Relaxed structures from a DFT study of interstitial O at the coincidence interface of C54 TiSi2(001) with Ti-terminated TiN(111)

They can include metastable forms and reference structures, such as a clean host or a free molecule. Learned potentials proposed many of the starting structures, and made any amorphous part.

A slab (N57OSi84Ti118, net moment 9.4 μB), relaxed in r2SCAN with the first 59 atoms held:
260
Lattice="11.873 4.1324 0 2.3153 12.3972 0 0 0 33.44" pbc="T T F"
N 5.993 2.881 12.629
N 10.833 10.036 12.637
N 9.554 12.662 12.638
N 11.152 15.067 12.637
N 1.489 0.721 12.671
N 3.136 3.07 12.661
N 10.489 5.062 12.72
N 7.623 5.269 12.656
N 4.684 5.479 12.679
N 1.853 5.725 12.714
N 12.097 7.457 12.729
N 9.222 7.666 12.7
N 6.315 7.886 12.724
N 3.45 8.088 12.681
N 7.937 10.29 12.687
N 5.061 10.464 12.736
N 2.166 10.709 12.698
N 12.441 12.46 12.67
N 6.671 12.865 12.661
Ti 6.109 4.567 13.722
Ti 10.93 11.698 13.731
Ti 4.564 2.109 13.843
Ti 7.717 6.919 13.849
Ti 9.324 9.356 13.83
Ti 5.141 12.143 13.834
Ti 1.655 2.391 13.873
Ti 8.968 4.285 13.901
Ti 3.227 4.673 13.916
Ti 4.81 7.104 13.888
Ti 1.941 7.447 13.91
Ti 12.232 9.164 13.885
Ti 3.497 9.743 13.884
Ti 8.077 11.992 13.892
Ti 2.341 12.381 13.874
Ti 12.467 14.15 13.855
Ti 9.672 14.332 13.866
Ti 10.572 6.721 13.986
Ti 6.492 9.552 13.988
Si 6.182 6.657 16.047
Si 10.833 9.557 16.049
Si 13.532 13.508 16.039
Si 8.488 13.602 16.032
Si 1.203 1.204 16.094
Si 3.486 2.709 16.054
Si 8.522 5.519 16.061
Si 8.543 10.79 16.062
Si 3.856 11.013 16.078
Si 10.798 15.091 16.07
Ti 6.071 3.892 16.218
Si 3.765 5.577 16.19
Si 1.316 6.602 16.196
Ti 10.915 12.4 16.217
Ti 1.279 3.96 16.28
Ti 10.782 3.991 16.3
Ti 3.899 8.213 16.301
Ti 8.494 8.15 16.286
Ti 6.212 12.269 16.264
Si 6.184 9.599 16.443
Si 10.831 6.714 16.457
O 1.842 5.709 5.353
Ti 3.187 4.79 6.438
Ti 1.956 7.334 6.442
Ti 12.25 9.132 6.442
Ti 4.478 2.167 6.516
Ti 1.605 2.346 6.534
Ti 8.991 4.333 6.497
Ti 6.093 4.556 6.513
Ti 10.613 6.731 6.523
Ti 7.728 6.944 6.511
Ti 4.866 7.172 6.537
Ti 9.35 9.329 6.523
Ti 6.459 9.549 6.512
Ti 3.569 9.756 6.527
Ti 10.928 11.739 6.525
Ti 8.067 11.942 6.503
Ti 5.187 12.154 6.51
Ti 2.312 12.372 6.511
Ti 12.571 14.106 6.515
Ti 9.681 14.34 6.499
N 2.991 1.427 7.677
N 7.486 3.609 7.66
N 4.606 3.822 7.662
N 1.722 4.04 7.659
N 11.98 5.777 7.684
N 9.107 5.998 7.672
N 6.225 6.216 7.679
N 3.339 6.436 7.659
N 10.713 8.384 7.674
N 7.838 8.605 7.676
N 4.956 8.827 7.685
N 2.077 9.049 7.672
N 12.331 10.783 7.657
N 9.445 10.994 7.675
N 6.569 11.213 7.674
N 3.692 11.431 7.678
N 11.064 13.398 7.67
N 8.18 13.609 7.663
N 12.684 15.786 7.668
Ti 1.488 0.702 8.908
Ti 5.988 2.879 8.885
Ti 3.11 3.099 8.897
Ti 10.484 5.056 8.911
Ti 7.603 5.276 8.894
Ti 4.718 5.481 8.892
Ti 1.841 5.706 8.885
Ti 12.091 7.451 8.909
Ti 9.215 7.663 8.91
Ti 6.336 7.883 8.915
Ti 3.45 8.106 8.91
Ti 10.831 10.046 8.894
Ti 7.948 10.271 8.906
Ti 5.07 10.486 8.912
Ti 2.189 10.714 8.904
Ti 12.454 12.455 8.889
Ti 9.562 12.665 8.889
Ti 6.681 12.879 8.897
Ti 11.183 15.063 8.894
N 4.485 2.151 10.164
N 1.604 2.377 10.186
N 8.989 4.336 10.175
N 6.099 4.553 10.16
N 3.213 4.766 10.175
N 10.604 6.721 10.19
N 7.723 6.939 10.19
N 4.828 7.16 10.183
N 1.955 7.377 10.176
N 12.217 9.111 10.182
N 9.332 9.32 10.183
N 6.448 9.543 10.198
N 3.57 9.765 10.191
N 10.949 11.719 10.164
N 8.058 11.936 10.174
N 5.184 12.153 10.186
N 12.565 14.124 10.172
N 9.678 14.333 10.16
N 14.179 16.515 10.194
Ti 7.493 3.609 11.426
Ti 4.593 3.827 11.432
Ti 6.207 6.224 11.442
Ti 12.337 10.777 11.439
Ti 9.439 10.984 11.431
Ti 11.062 13.396 11.427
Ti 8.186 13.605 11.437
Ti 2.983 1.429 11.451
Ti 1.724 4.045 11.478
Ti 11.986 5.788 11.487
Ti 9.107 5.997 11.475
Ti 3.336 6.426 11.468
Ti 10.723 8.378 11.473
Ti 7.82 8.6 11.484
Ti 4.952 8.827 11.498
Ti 2.056 9.044 11.458
Ti 6.563 11.204 11.48
Ti 3.681 11.435 11.461
Ti 12.684 15.79 11.474
Ti 4.931 1.941 18.237
Ti 12.071 14.345 18.237
Si 7.369 3.344 18.294
Si 2.59 3.351 18.34
Si 4.871 4.685 18.309
Ti 7.311 6.073 18.319
Si 2.542 8.798 18.338
Ti 9.693 10.209 18.312
Si 2.58 11.59 18.326
Si 12.118 11.603 18.306
Si 4.856 12.963 18.309
Si 9.622 12.952 18.288
Si 9.637 4.721 18.384
Ti 2.557 6.073 18.389
Ti 12.09 6.053 18.427
Si 4.993 7.457 18.404
Si 9.683 7.468 18.428
Si 7.315 8.813 18.421
Si 12.008 8.812 18.392
Ti 4.904 10.231 18.41
Si 7.357 11.56 18.36
Si 4.995 3.319 20.443
Si 9.721 11.626 20.449
Si 7.243 12.961 20.447
Si 12.006 12.968 20.436
Ti 9.652 14.344 20.445
Si 0.163 0.52 20.523
Ti 2.573 1.944 20.486
Si 2.533 4.678 20.499
Si 7.272 4.663 20.471
Ti 4.941 6.047 20.496
Ti 9.693 6.063 20.528
Si 7.336 7.446 20.506
Si 2.59 7.471 20.491
Si 12.093 7.475 20.514
Si 4.907 8.807 20.504
Si 9.661 8.838 20.501
Ti 2.546 10.208 20.483
Ti 7.304 10.22 20.514
Ti 12.067 10.228 20.484
Si 4.959 11.633 20.508
Si 12.07 15.72 20.457
Si 1.353 2.625 22.626
Si 6.114 2.622 22.606
Ti 3.767 3.998 22.605
Ti 8.524 4.008 22.602
Si 1.403 5.388 22.626
Si 6.169 5.383 22.635
Si 8.464 6.744 22.612
Si 3.712 6.751 22.59
Ti 6.119 8.137 22.628
Ti 10.866 8.136 22.626
Si 3.767 9.534 22.597
Si 8.52 9.523 22.607
Si 6.069 10.893 22.636
Si 10.827 10.892 22.576
Ti 3.727 12.279 22.637
Ti 8.484 12.282 22.59
Ti 13.228 12.282 22.601
Si 6.139 13.657 22.602
Si 10.888 13.677 22.559
Si 13.191 15.031 22.629
Si 10.937 5.393 22.651
Si 3.757 2.615 24.733
Si 3.726 5.416 24.721
Si 8.491 5.405 24.735
Ti 3.741 8.138 24.716
Ti 8.479 8.131 24.734
Si 10.874 9.565 24.729
Si 3.758 10.857 24.74
Si 8.474 10.866 24.724
Ti 10.878 12.288 24.699
Si 8.548 13.643 24.74
Si 10.865 14.999 24.716
Si 1.414 1.273 24.758
Ti 1.366 4.003 24.81
Ti 6.133 3.997 24.827
Ti 10.91 4.013 24.84
Si 1.306 6.762 24.751
Si 6.052 6.76 24.77
Si 10.813 6.772 24.776
Si 6.176 9.531 24.773
Ti 6.117 12.288 24.799
Si 13.304 13.649 24.752
Ti 5.029 1.946 26.83
Si 11.876 8.857 26.848
Si 7.467 11.583 26.841
Si 2.754 3.243 26.886
Si 7.538 3.192 26.861
Si 4.748 4.826 26.863
Si 9.508 4.817 26.876
Ti 2.476 6.057 26.873
Ti 7.231 6.05 26.871
Ti 12.033 6.081 26.853
Si 4.856 7.521 26.931
Si 9.645 7.49 26.931
Si 2.61 8.756 26.922
Si 7.319 8.757 26.909
Ti 4.999 10.218 26.899
Ti 9.669 10.211 26.905
Si 2.74 11.466 26.871
Si 12.014 11.66 26.894
Si 9.73 12.921 26.907
Si 4.759 13.033 26.902
Ti 12.127 14.359 26.859

A slab (N57OSi84Ti118, net moment 10.1 μB), relaxed in r2SCAN with the first 59 atoms held:
260
Lattice="11.873 4.1324 0 2.3153 12.3972 0 0 0 33.44" pbc="T T F"
N 5.993 2.881 12.629
N 10.833 10.036 12.637
N 9.554 12.662 12.638
N 11.152 15.067 12.637
N 1.489 0.721 12.671
N 3.136 3.07 12.661
N 10.489 5.062 12.72
N 7.623 5.269 12.656
N 4.684 5.479 12.679
N 1.853 5.725 12.714
N 12.097 7.457 12.729
N 9.222 7.666 12.7
N 6.315 7.886 12.724
N 3.45 8.088 12.681
N 7.937 10.29 12.687
N 5.061 10.464 12.736
N 2.166 10.709 12.698
N 12.441 12.46 12.67
N 6.671 12.865 12.661
Ti 6.109 4.567 13.722
Ti 10.93 11.698 13.731
Ti 4.564 2.109 13.843
Ti 7.717 6.919 13.849
Ti 9.324 9.356 13.83
Ti 5.141 12.143 13.834
Ti 1.655 2.391 13.873
Ti 8.968 4.285 13.901
Ti 3.227 4.673 13.916
Ti 4.81 7.104 13.888
Ti 1.941 7.447 13.91
Ti 12.232 9.164 13.885
Ti 3.497 9.743 13.884
Ti 8.077 11.992 13.892
Ti 2.341 12.381 13.874
Ti 12.467 14.15 13.855
Ti 9.672 14.332 13.866
Ti 10.572 6.721 13.986
Ti 6.492 9.552 13.988
Si 6.182 6.657 16.047
Si 10.833 9.557 16.049
Si 13.532 13.508 16.039
Si 8.488 13.602 16.032
Si 1.203 1.204 16.094
Si 3.486 2.709 16.054
Si 8.522 5.519 16.061
Si 8.543 10.79 16.062
Si 3.856 11.013 16.078
Si 10.798 15.091 16.07
Ti 6.071 3.892 16.218
Si 3.765 5.577 16.19
Si 1.316 6.602 16.196
Ti 10.915 12.4 16.217
Ti 1.279 3.96 16.28
Ti 10.782 3.991 16.3
Ti 3.899 8.213 16.301
Ti 8.494 8.15 16.286
Ti 6.212 12.269 16.264
Si 6.184 9.599 16.443
Si 10.831 6.714 16.457
O 9.45 10.995 5.304
Ti 10.888 11.692 6.446
Ti 8.128 11.898 6.448
Ti 4.5 2.145 6.507
Ti 1.615 2.366 6.511
Ti 8.992 4.343 6.507
Ti 6.107 4.555 6.499
Ti 3.225 4.764 6.503
Ti 10.604 6.737 6.516
Ti 7.724 6.956 6.513
Ti 4.836 7.159 6.508
Ti 1.944 7.371 6.513
Ti 12.224 9.105 6.528
Ti 9.338 9.4 6.452
Ti 6.442 9.543 6.532
Ti 3.566 9.767 6.516
Ti 5.2 12.148 6.515
Ti 2.312 12.379 6.502
Ti 12.555 14.114 6.508
Ti 9.689 14.349 6.516
N 2.994 1.424 7.666
N 7.489 3.613 7.661
N 4.605 3.821 7.658
N 1.727 4.036 7.67
N 11.984 5.781 7.67
N 9.107 6.006 7.671
N 6.22 6.22 7.665
N 3.334 6.435 7.665
N 10.715 8.393 7.672
N 7.837 8.61 7.672
N 4.948 8.822 7.676
N 2.069 9.042 7.67
N 12.326 10.78 7.667
N 6.575 11.211 7.669
N 3.691 11.434 7.671
N 11.062 13.389 7.66
N 8.188 13.602 7.66
N 12.685 15.788 7.664
N 9.449 10.994 7.778
Ti 1.489 0.702 8.901
Ti 5.987 2.888 8.883
Ti 3.107 3.093 8.896
Ti 10.486 5.059 8.907
Ti 7.602 5.282 8.891
Ti 4.717 5.49 8.889
Ti 1.847 5.7 8.904
Ti 12.107 7.441 8.908
Ti 9.217 7.675 8.898
Ti 6.325 7.879 8.91
Ti 3.449 8.097 8.909
Ti 10.851 10.041 8.907
Ti 7.927 10.261 8.916
Ti 5.06 10.484 8.908
Ti 2.187 10.711 8.9
Ti 12.437 12.445 8.88
Ti 9.566 12.686 8.896
Ti 6.691 12.873 8.885
Ti 11.185 15.071 8.892
N 4.488 2.148 10.162
N 1.606 2.372 10.188
N 8.989 4.339 10.173
N 6.1 4.555 10.16
N 3.216 4.765 10.177
N 10.604 6.722 10.187
N 7.723 6.942 10.183
N 4.829 7.16 10.185
N 1.952 7.377 10.176
N 12.219 9.108 10.188
N 9.33 9.319 10.186
N 6.444 9.54 10.198
N 3.568 9.765 10.191
N 10.948 11.721 10.169
N 8.057 11.937 10.174
N 5.185 12.152 10.18
N 12.564 14.124 10.17
N 9.679 14.337 10.159
N 14.18 16.515 10.189
Ti 2.982 1.427 11.449
Ti 7.493 3.608 11.425
Ti 4.592 3.827 11.432
Ti 6.208 6.223 11.443
Ti 12.338 10.779 11.446
Ti 9.438 10.984 11.428
Ti 11.064 13.397 11.43
Ti 8.183 13.605 11.439
Ti 1.723 4.045 11.481
Ti 11.986 5.787 11.488
Ti 9.107 5.996 11.473
Ti 3.338 6.426 11.472
Ti 10.722 8.377 11.474
Ti 7.821 8.598 11.486
Ti 4.953 8.829 11.497
Ti 2.057 9.044 11.455
Ti 6.562 11.205 11.48
Ti 3.68 11.435 11.461
Ti 12.684 15.791 11.473
Ti 4.931 1.94 18.238
Ti 12.07 14.345 18.237
Si 7.369 3.344 18.294
Si 2.59 3.351 18.34
Si 4.871 4.685 18.309
Ti 7.311 6.073 18.319
Si 2.542 8.797 18.338
Ti 9.693 10.209 18.312
Si 2.58 11.59 18.326
Si 12.118 11.603 18.306
Si 4.856 12.962 18.309
Si 9.622 12.952 18.288
Si 9.637 4.721 18.384
Ti 2.557 6.073 18.389
Ti 12.09 6.053 18.427
Si 4.993 7.457 18.404
Si 9.683 7.468 18.428
Si 7.315 8.813 18.421
Si 12.008 8.812 18.392
Ti 4.904 10.23 18.41
Si 7.357 11.56 18.36
Si 4.994 3.319 20.443
Si 9.721 11.626 20.449
Si 7.243 12.961 20.447
Si 12.006 12.967 20.436
Ti 9.652 14.344 20.445
Si 0.163 0.52 20.523
Ti 2.573 1.944 20.486
Si 2.533 4.678 20.499
Si 7.271 4.662 20.471
Ti 4.941 6.047 20.496
Ti 9.693 6.063 20.528
Si 7.336 7.445 20.506
Si 2.59 7.471 20.491
Si 12.093 7.475 20.514
Si 4.907 8.807 20.504
Si 9.661 8.838 20.501
Ti 2.546 10.208 20.483
Ti 7.304 10.22 20.514
Ti 12.067 10.228 20.484
Si 4.959 11.633 20.508
Si 12.069 15.72 20.457
Si 1.353 2.625 22.626
Si 6.114 2.622 22.606
Ti 3.767 3.998 22.605
Ti 8.523 4.008 22.601
Si 1.403 5.388 22.626
Si 6.169 5.383 22.635
Si 8.464 6.744 22.612
Si 3.712 6.751 22.59
Ti 6.119 8.137 22.628
Ti 10.865 8.136 22.626
Si 3.767 9.534 22.597
Si 8.52 9.523 22.607
Si 6.069 10.892 22.636
Si 10.826 10.892 22.576
Ti 3.727 12.279 22.637
Ti 8.484 12.282 22.59
Ti 13.228 12.282 22.601
Si 6.139 13.657 22.602
Si 10.888 13.677 22.559
Si 13.191 15.031 22.629
Si 10.937 5.393 22.651
Si 3.757 2.614 24.733
Si 3.726 5.416 24.721
Si 8.491 5.405 24.735
Ti 3.74 8.138 24.716
Ti 8.479 8.131 24.734
Si 10.874 9.565 24.729
Si 3.758 10.857 24.74
Si 8.474 10.866 24.724
Ti 10.878 12.288 24.699
Si 8.548 13.643 24.74
Si 10.865 14.999 24.716
Si 1.414 1.273 24.758
Ti 1.365 4.003 24.81
Ti 6.133 3.996 24.827
Ti 10.91 4.013 24.84
Si 1.306 6.761 24.751
Si 6.052 6.76 24.77
Si 10.813 6.771 24.776
Si 6.176 9.53 24.773
Ti 6.117 12.288 24.799
Si 13.304 13.649 24.752
Ti 5.029 1.945 26.83
Si 11.875 8.857 26.848
Si 7.467 11.583 26.841
Si 2.755 3.242 26.886
Si 7.538 3.192 26.861
Si 4.748 4.826 26.863
Si 9.508 4.817 26.876
Ti 7.23 6.05 26.871
Ti 2.475 6.057 26.873
Ti 12.033 6.081 26.853
Si 4.856 7.521 26.931
Si 9.645 7.49 26.931
Si 2.61 8.755 26.922
Si 7.319 8.756 26.909
Ti 4.998 10.218 26.899
Ti 9.669 10.211 26.905
Si 2.74 11.466 26.871
Si 12.014 11.659 26.894
Si 9.73 12.921 26.907
Si 4.759 13.033 26.902
Ti 12.127 14.358 26.859

A slab (N57OSi84Ti118, net moment 9.5 μB), relaxed in r2SCAN with the first 59 atoms held:
260
Lattice="11.873 4.1324 0 2.3153 12.3972 0 0 0 33.44" pbc="T T F"
N 5.993 2.881 12.629
N 10.833 10.036 12.637
N 9.554 12.662 12.638
N 11.152 15.067 12.637
N 1.489 0.721 12.671
N 3.136 3.07 12.661
N 10.489 5.062 12.72
N 7.623 5.269 12.656
N 4.684 5.479 12.679
N 1.853 5.725 12.714
N 12.097 7.457 12.729
N 9.222 7.666 12.7
N 6.315 7.886 12.724
N 3.45 8.088 12.681
N 7.937 10.29 12.687
N 5.061 10.464 12.736
N 2.166 10.709 12.698
N 12.441 12.46 12.67
N 6.671 12.865 12.661
Ti 6.109 4.567 13.722
Ti 10.93 11.698 13.731
Ti 4.564 2.109 13.843
Ti 7.717 6.919 13.849
Ti 9.324 9.356 13.83
Ti 5.141 12.143 13.834
Ti 1.655 2.391 13.873
Ti 8.968 4.285 13.901
Ti 3.227 4.673 13.916
Ti 4.81 7.104 13.888
Ti 1.941 7.447 13.91
Ti 12.232 9.164 13.885
Ti 3.497 9.743 13.884
Ti 8.077 11.992 13.892
Ti 2.341 12.381 13.874
Ti 12.467 14.15 13.855
Ti 9.672 14.332 13.866
Ti 10.572 6.721 13.986
Ti 6.492 9.552 13.988
Si 6.182 6.657 16.047
Si 10.833 9.557 16.049
Si 13.532 13.508 16.039
Si 8.488 13.602 16.032
Si 1.203 1.204 16.094
Si 3.486 2.709 16.054
Si 8.522 5.519 16.061
Si 8.543 10.79 16.062
Si 3.856 11.013 16.078
Si 10.798 15.091 16.07
Ti 6.071 3.892 16.218
Si 3.765 5.577 16.19
Si 1.316 6.602 16.196
Ti 10.915 12.4 16.217
Ti 1.279 3.96 16.28
Ti 10.782 3.991 16.3
Ti 3.899 8.213 16.301
Ti 8.494 8.15 16.286
Ti 6.212 12.269 16.264
Si 6.184 9.599 16.443
Si 10.831 6.714 16.457
Ti 4.488 2.155 6.504
Ti 1.608 2.373 6.511
Ti 8.991 4.333 6.507
Ti 6.106 4.551 6.503
Ti 3.222 4.767 6.507
Ti 10.603 6.722 6.513
Ti 7.722 6.941 6.51
Ti 4.84 7.161 6.512
Ti 1.958 7.377 6.51
Ti 12.215 9.114 6.511
Ti 9.335 9.328 6.511
Ti 6.455 9.549 6.514
Ti 3.575 9.77 6.515
Ti 10.95 11.723 6.502
Ti 8.069 11.939 6.505
Ti 5.189 12.158 6.512
Ti 2.312 12.38 6.511
Ti 12.569 14.12 6.505
Ti 9.687 14.336 6.499
N 2.988 1.429 7.669
N 7.487 3.607 7.662
N 4.602 3.824 7.663
N 1.723 4.041 7.671
N 11.983 5.781 7.675
N 9.105 5.998 7.674
N 6.219 6.217 7.67
N 3.337 6.436 7.67
N 10.717 8.386 7.674
N 7.835 8.604 7.674
N 4.955 8.823 7.676
N 2.077 9.044 7.673
N 12.332 10.782 7.669
N 9.449 10.995 7.667
N 6.569 11.213 7.671
N 3.691 11.435 7.677
N 11.066 13.393 7.662
N 8.183 13.608 7.662
N 12.685 15.787 7.67
Ti 1.488 0.704 8.904
Ti 5.984 2.88 8.884
Ti 3.102 3.097 8.897
Ti 10.485 5.057 8.91
Ti 7.602 5.276 8.893
Ti 4.717 5.49 8.892
Ti 1.841 5.707 8.904
Ti 12.099 7.447 8.909
Ti 9.216 7.665 8.908
Ti 6.334 7.882 8.91
Ti 3.455 8.1 8.91
Ti 10.832 10.054 8.895
Ti 7.947 10.27 8.903
Ti 5.069 10.488 8.909
Ti 2.19 10.711 8.903
Ti 12.447 12.45 8.89
Ti 9.564 12.664 8.885
Ti 6.682 12.879 8.895
Ti 11.184 15.062 8.893
N 4.486 2.15 10.164
N 1.604 2.374 10.187
N 8.989 4.336 10.173
N 6.1 4.553 10.16
N 3.214 4.766 10.177
N 10.604 6.72 10.19
N 7.723 6.94 10.186
N 4.831 7.161 10.185
N 1.955 7.378 10.178
N 12.216 9.111 10.184
N 9.331 9.321 10.183
N 6.448 9.542 10.195
N 3.571 9.765 10.191
N 10.947 11.72 10.165
N 8.058 11.936 10.171
N 5.184 12.152 10.183
N 12.565 14.125 10.173
N 9.678 14.332 10.156
N 14.18 16.515 10.19
Ti 7.493 3.609 11.426
Ti 4.593 3.826 11.432
Ti 6.208 6.224 11.443
Ti 12.336 10.777 11.444
Ti 9.438 10.984 11.431
Ti 11.062 13.397 11.428
Ti 8.186 13.605 11.437
Ti 2.983 1.427 11.451
Ti 1.724 4.044 11.482
Ti 11.985 5.787 11.489
Ti 9.107 5.997 11.475
Ti 3.337 6.426 11.472
Ti 10.722 8.378 11.472
Ti 7.82 8.6 11.484
Ti 4.952 8.828 11.498
Ti 2.057 9.044 11.457
Ti 6.563 11.204 11.478
Ti 3.681 11.436 11.461
Ti 12.684 15.79 11.473
Ti 4.929 1.94 18.237
Ti 12.07 14.345 18.239
Si 7.369 3.342 18.296
Si 2.59 3.35 18.338
Si 4.872 4.685 18.307
Ti 7.311 6.073 18.32
Si 2.542 8.799 18.338
Ti 9.695 10.209 18.312
Si 2.58 11.59 18.328
Si 12.121 11.604 18.307
Si 4.854 12.961 18.309
Si 9.621 12.951 18.291
Si 9.637 4.719 18.385
Ti 2.558 6.073 18.386
Ti 12.088 6.052 18.427
Si 4.993 7.458 18.403
Si 9.683 7.468 18.428
Si 7.316 8.814 18.421
Si 12.009 8.813 18.393
Ti 4.904 10.232 18.41
Si 7.358 11.561 18.36
Si 4.994 3.318 20.44
Si 7.241 12.961 20.448
Si 12.004 12.968 20.441
Si 0.162 0.52 20.524
Ti 2.574 1.944 20.486
Si 2.538 4.678 20.49
Si 7.275 4.662 20.472
Ti 4.942 6.047 20.491
Ti 9.694 6.063 20.527
Si 7.337 7.446 20.506
Si 2.588 7.472 20.488
Si 12.092 7.475 20.511
Si 4.907 8.809 20.504
Si 9.66 8.838 20.502
Ti 2.546 10.207 20.483
Ti 7.302 10.223 20.515
Ti 12.062 10.231 20.486
Si 4.957 11.632 20.511
Si 9.72 11.625 20.453
Ti 9.655 14.34 20.453
Si 12.069 15.719 20.462
Si 1.348 2.616 22.62
Si 6.11 2.627 22.596
Ti 3.764 3.995 22.598
Ti 8.524 4.007 22.605
Si 1.404 5.382 22.601
Si 6.169 5.385 22.632
Si 8.464 6.745 22.611
Si 3.719 6.756 22.584
Ti 6.121 8.14 22.627
Ti 10.867 8.138 22.626
Si 3.77 9.54 22.596
Si 8.52 9.529 22.602
Si 6.069 10.895 22.647
Si 10.826 10.901 22.592
Ti 3.721 12.275 22.64
Ti 8.48 12.284 22.588
Ti 13.235 12.286 22.601
Si 6.135 13.652 22.61
Si 10.895 13.671 22.583
Si 13.185 15.023 22.632
Si 10.934 5.393 22.657
Si 3.725 2.623 24.738
Si 3.76 5.42 24.702
Si 8.481 5.41 24.739
Si 1.35 6.743 24.711
Ti 3.767 8.145 24.713
Ti 8.473 8.136 24.727
Si 10.887 9.553 24.721
Si 3.763 10.862 24.746
Si 8.477 10.868 24.707
Si 8.523 13.66 24.731
Si 10.85 15.008 24.725
Si 1.383 1.276 24.753
Ti 1.372 4.006 24.774
Ti 6.128 3.994 24.816
Ti 10.9 4.006 24.841
Si 6.061 6.756 24.77
Si 10.795 6.774 24.791
Si 6.18 9.523 24.776
Ti 6.109 12.289 24.825
Ti 10.868 12.284 24.756
Si 13.315 13.64 24.766
Ti 4.971 1.945 26.824
Si 4.755 4.804 26.847
Ti 2.483 6.016 26.835
Si 11.835 8.669 26.814
Ti 9.747 10.271 26.843
Si 7.484 11.49 26.848
Si 12.262 11.755 26.807
Si 7.543 3.24 26.866
Si 2.69 3.26 26.894
Si 9.522 4.854 26.877
Ti 7.25 6.099 26.89
Ti 12 6.065 26.881
Si 4.831 7.441 26.922
Si 7.4 8.839 26.93
Ti 4.986 10.175 26.898
Si 2.72 11.423 26.88
Si 4.7 13.04 26.887
Si 9.573 13.021 26.89
Ti 12.115 14.353 26.86
Si 9.574 7.579 26.993
Si 2.655 8.704 26.974
O 12.058 10.214 27.68
